Relaxed point defects in Cu3TaTe4 (P-43m)

Each is one defect in a periodic cell, named by the atoms that it adds and removes. Nearby atoms may have rearranged, and its site needn't be the most stable one. Unless it was free, the lattice is the bulk crystal's, which may come from another functional.

One Cu vacancy (Cu23Ta8Te32), relaxed in r2SCAN+rVV10:
63
Lattice="11.9299 0 0 0 11.9299 0 0 0 11.9299" pbc="T T T"
Ta 5.972 0.015 0.015
Cu 2.936 2.945 0.025
Cu 8.994 3.02 0.025
Ta 5.958 5.949 0.015
Cu 2.989 8.942 0.005
Cu 8.941 8.952 0.005
Te 1.417 1.537 1.537
Te 7.519 1.532 1.532
Te 4.411 4.433 1.532
Te 10.513 4.428 1.537
Te 1.527 7.489 1.526
Te 7.491 7.476 1.529
Te 4.439 10.419 1.529
Te 10.403 10.406 1.526
Cu 2.936 0.025 2.945
Cu 8.994 5.94 2.945
Cu 8.994 0.025 3.02
Cu 5.965 2.982 2.982
Cu 2.936 5.94 3.02
Cu 0 8.947 2.982
Cu 5.965 8.947 2.982
Te 4.411 1.532 4.433
Te 10.513 1.537 4.428
Te 1.417 4.428 4.428
Te 7.519 4.433 4.433
Te 4.439 7.476 4.436
Te 10.403 7.489 4.439
Te 1.527 10.406 4.439
Te 7.491 10.419 4.436
Ta 5.958 0.015 5.949
Cu 8.994 2.945 5.94
Cu 2.936 3.02 5.94
Ta 5.972 5.949 5.949
Ta 0.011 5.974 5.974
Cu 8.941 8.942 5.96
Cu 2.989 8.952 5.96
Ta 11.919 11.921 5.974
Te 1.527 1.526 7.489
Te 7.491 1.529 7.476
Te 4.439 4.436 7.476
Te 10.403 4.439 7.489
Te 1.546 7.502 7.502
Te 7.476 7.482 7.482
Te 4.454 10.413 7.482
Te 10.384 10.393 7.502
Cu 2.989 0.005 8.942
Cu 0 2.982 8.947
Cu 5.965 2.982 8.947
Cu 8.941 5.96 8.942
Cu 0 8.947 8.947
Cu 5.965 8.947 8.947
Cu 8.941 0.005 8.952
Cu 2.989 5.96 8.952
Te 4.439 1.529 10.419
Te 10.403 1.526 10.406
Te 1.527 4.439 10.406
Te 7.491 4.436 10.419
Te 4.454 7.482 10.413
Te 10.384 7.502 10.393
Te 1.546 10.393 10.393
Te 7.476 10.413 10.413
Ta 11.919 5.974 11.921
Ta 0.011 11.921 11.921
